Relaxed structures: Pd(111) on Mo2C(110) (ζ-Fe2N structure)

The metal film is strained to fit the substrate, and the learned potential PET-MAD placed it. DFT then relaxed the substrate's upper half and the film's two nearest planes, with the rest of the film rigid.

The strained film alone (68 Pd atoms), relaxed in r2SCAN+rVV10:
68
Lattice="-7.6644 0 0 0 -15.5924 0 0 0 29.4809" pbc="T T F"
Pd -2.772 -13.27 17.35
Pd -0.519 -15.107 17.356
Pd -5.478 -14.192 17.356
Pd -0.068 -12.357 17.355
Pd -5.03 -11.435 17.356
Pd -2.325 -10.524 17.357
Pd -7.29 -9.607 17.357
Pd -4.581 -8.685 17.357
Pd -1.875 -7.774 17.361
Pd -6.835 -6.855 17.358
Pd -4.119 -5.935 17.356
Pd -1.417 -5.01 17.356
Pd -6.376 -4.101 17.357
Pd -3.677 -3.184 17.356
Pd -0.971 -2.262 17.356
Pd -5.93 -1.351 17.357
Pd -3.228 -0.435 17.357
Pd -2.075 -14.773 19.526
Pd -7.034 -13.854 19.524
Pd -4.33 -12.936 19.523
Pd -1.625 -12.022 19.524
Pd -6.585 -11.104 19.525
Pd -3.88 -10.185 19.525
Pd -1.175 -9.269 19.527
Pd -6.136 -8.351 19.524
Pd -3.428 -7.435 19.523
Pd -0.725 -6.515 19.524
Pd -5.682 -5.6 19.523
Pd -2.976 -4.683 19.524
Pd -0.27 -3.764 19.527
Pd -5.23 -2.848 19.525
Pd -2.526 -1.931 19.524
Pd -7.485 -1.013 19.525
Pd -4.78 -0.096 19.524
Pd -6.357 -15.357 21.657
Pd -3.652 -14.44 21.657
Pd -0.947 -13.523 21.657
Pd -5.906 -12.606 21.657
Pd -3.201 -11.689 21.657
Pd -0.496 -10.771 21.657
Pd -5.455 -9.854 21.657
Pd -2.75 -8.937 21.657
Pd -0.045 -8.02 21.657
Pd -5.004 -7.102 21.657
Pd -2.299 -6.185 21.657
Pd -7.259 -5.268 21.657
Pd -4.553 -4.351 21.657
Pd -1.848 -3.434 21.657
Pd -6.808 -2.517 21.657
Pd -4.103 -1.599 21.657
Pd -1.398 -0.682 21.657
Pd -0.346 -15.052 23.904
Pd -5.305 -14.134 23.904
Pd -2.6 -13.217 23.904
Pd -7.559 -12.3 23.904
Pd -4.854 -11.383 23.904
Pd -2.149 -10.466 23.904
Pd -7.108 -9.548 23.904
Pd -4.403 -8.631 23.904
Pd -1.698 -7.714 23.904
Pd -6.657 -6.797 23.904
Pd -3.952 -5.88 23.904
Pd -1.247 -4.962 23.904
Pd -6.207 -4.045 23.904
Pd -3.502 -3.128 23.904
Pd -0.796 -2.211 23.904
Pd -5.756 -1.294 23.904
Pd -3.051 -0.376 23.904

The substrate's slab alone (36 C and 72 Mo atoms), relaxed in r2SCAN+rVV10:
108
Lattice="-7.6644 0 0 0 -15.5924 0 0 0 29.4809" pbc="T T F"
Mo -7.199 -15.204 5.5
Mo -3.366 -13.383 5.5
Mo -7.199 -10.007 5.5
Mo -3.366 -8.186 5.5
Mo -7.199 -4.809 5.5
Mo -3.366 -2.988 5.5
C -6.528 -11.805 5.952
C -2.696 -11.583 5.951
C -6.528 -6.607 5.952
C -2.696 -6.386 5.951
C -6.528 -1.41 5.952
C -2.696 -1.188 5.951
Mo -0.825 -12.48 6.356
Mo -4.656 -10.909 6.356
Mo -0.825 -7.283 6.356
Mo -4.656 -5.712 6.356
Mo -0.825 -2.085 6.356
Mo -4.656 -0.514 6.356
Mo -1.97 -15.218 7.127
Mo -5.802 -13.369 7.127
Mo -1.97 -10.021 7.127
Mo -5.802 -8.171 7.127
Mo -1.97 -4.823 7.127
Mo -5.802 -2.974 7.127
C -3.885 -14.3 7.166
C -0.053 -14.287 7.167
C -3.885 -9.102 7.166
C -0.053 -9.089 7.167
C -3.885 -3.905 7.166
C -0.053 -3.892 7.167
Mo -3.101 -12.562 8.102
Mo -6.932 -10.827 8.102
Mo -3.101 -7.365 8.102
Mo -6.932 -5.63 8.102
Mo -3.101 -2.167 8.102
Mo -6.932 -0.432 8.102
Mo -4.404 -15.2 8.992
Mo -0.571 -13.386 8.992
Mo -4.404 -10.002 8.992
Mo -0.571 -8.189 8.992
Mo -4.404 -4.805 8.992
Mo -0.571 -2.992 8.992
Mo -5.556 -12.579 9.909
Mo -1.724 -10.809 9.909
Mo -5.556 -7.382 9.909
Mo -1.724 -5.612 9.909
Mo -5.556 -2.185 9.909
Mo -1.724 -0.414 9.909
C -7.485 -11.694 9.95
C -3.652 -11.694 9.95
C -7.485 -6.497 9.95
C -3.652 -6.497 9.95
C -7.485 -1.299 9.95
C -3.652 -1.299 9.95
Mo -6.739 -15.172 10.863
C -4.806 -14.298 10.861
C -0.974 -14.288 10.861
Mo -2.907 -13.414 10.862
Mo -6.739 -9.975 10.863
C -4.806 -9.1 10.861
C -0.974 -9.091 10.861
Mo -2.907 -8.217 10.862
Mo -6.739 -4.777 10.863
C -4.806 -3.903 10.861
C -0.974 -3.894 10.861
Mo -2.907 -3.019 10.862
Mo -0.233 -12.599 11.818
Mo -4.065 -10.79 11.817
Mo -0.233 -7.401 11.818
Mo -4.065 -5.593 11.817
Mo -0.233 -2.204 11.818
Mo -4.065 -0.395 11.817
Mo -1.534 -15.161 12.701
Mo -5.367 -13.425 12.701
Mo -1.534 -9.963 12.701
Mo -5.367 -8.228 12.701
Mo -1.534 -4.766 12.701
Mo -5.367 -3.03 12.701
C -4.584 -11.689 13.639
C -0.752 -11.699 13.64
C -4.584 -6.492 13.639
C -0.752 -6.502 13.64
C -4.584 -1.295 13.639
C -0.752 -1.304 13.64
Mo -2.666 -12.62 13.686
Mo -6.498 -10.77 13.687
Mo -2.666 -7.422 13.686
Mo -6.498 -5.572 13.687
Mo -2.666 -2.225 13.686
Mo -6.498 -0.375 13.687
Mo -3.814 -15.075 14.453
Mo -7.647 -13.511 14.452
Mo -3.814 -9.878 14.453
Mo -7.647 -8.313 14.452
Mo -3.814 -4.681 14.453
Mo -7.647 -3.116 14.452
C -5.775 -14.405 14.859
C -1.943 -14.181 14.859
C -5.775 -9.207 14.859
C -1.943 -8.984 14.859
C -5.775 -4.01 14.859
C -1.943 -3.787 14.859
Mo -5.102 -12.606 15.306
Mo -1.271 -10.783 15.306
Mo -5.102 -7.409 15.306
Mo -1.271 -5.586 15.306
Mo -5.102 -2.211 15.306
Mo -1.271 -0.388 15.306

The strained film alone (68 Pd atoms), relaxed in r2SCAN+rVV10:
68
Lattice="-7.6644 0 0 0 -15.5924 0 0 0 29.4809" pbc="T T F"
Pd -0.46 -15.491 17.765
Pd -5.419 -14.574 17.765
Pd -2.714 -13.657 17.765
Pd -0.009 -12.74 17.765
Pd -4.968 -11.822 17.765
Pd -2.263 -10.905 17.765
Pd -7.222 -9.988 17.765
Pd -4.517 -9.071 17.765
Pd -1.812 -8.154 17.765
Pd -6.771 -7.236 17.765
Pd -4.066 -6.319 17.765
Pd -1.361 -5.402 17.765
Pd -6.321 -4.485 17.765
Pd -3.616 -3.568 17.765
Pd -0.91 -2.65 17.765
Pd -5.87 -1.733 17.765
Pd -3.165 -0.816 17.765
Pd -2.05 -15.167 19.946
Pd -7.009 -14.25 19.946
Pd -4.304 -13.333 19.946
Pd -1.599 -12.416 19.946
Pd -6.558 -11.498 19.946
Pd -3.853 -10.581 19.946
Pd -1.148 -9.664 19.946
Pd -6.107 -8.747 19.946
Pd -3.402 -7.83 19.946
Pd -0.697 -6.912 19.946
Pd -5.656 -5.995 19.946
Pd -2.951 -5.078 19.946
Pd -0.246 -4.161 19.946
Pd -5.205 -3.244 19.946
Pd -2.501 -2.326 19.946
Pd -7.46 -1.409 19.946
Pd -4.755 -0.492 19.946
Pd -3.65 -14.845 22.093
Pd -0.945 -13.928 22.093
Pd -5.904 -13.011 22.093
Pd -3.199 -12.094 22.093
Pd -0.494 -11.177 22.093
Pd -5.453 -10.259 22.093
Pd -2.748 -9.342 22.093
Pd -0.043 -8.425 22.093
Pd -5.002 -7.508 22.093
Pd -2.297 -6.591 22.093
Pd -7.256 -5.674 22.093
Pd -4.551 -4.756 22.093
Pd -1.846 -3.839 22.093
Pd -6.806 -2.922 22.093
Pd -4.101 -2.005 22.093
Pd -1.395 -1.088 22.093
Pd -6.355 -0.17 22.093
Pd -0.343 -15.457 24.34
Pd -5.303 -14.54 24.34
Pd -2.598 -13.623 24.34
Pd -7.557 -12.705 24.34
Pd -4.852 -11.788 24.34
Pd -2.147 -10.871 24.34
Pd -7.106 -9.954 24.34
Pd -4.401 -9.037 24.34
Pd -1.696 -8.119 24.34
Pd -6.655 -7.202 24.34
Pd -3.95 -6.285 24.34
Pd -1.245 -5.368 24.34
Pd -6.205 -4.451 24.34
Pd -3.499 -3.533 24.34
Pd -0.794 -2.616 24.34
Pd -5.754 -1.699 24.34
Pd -3.049 -0.782 24.34
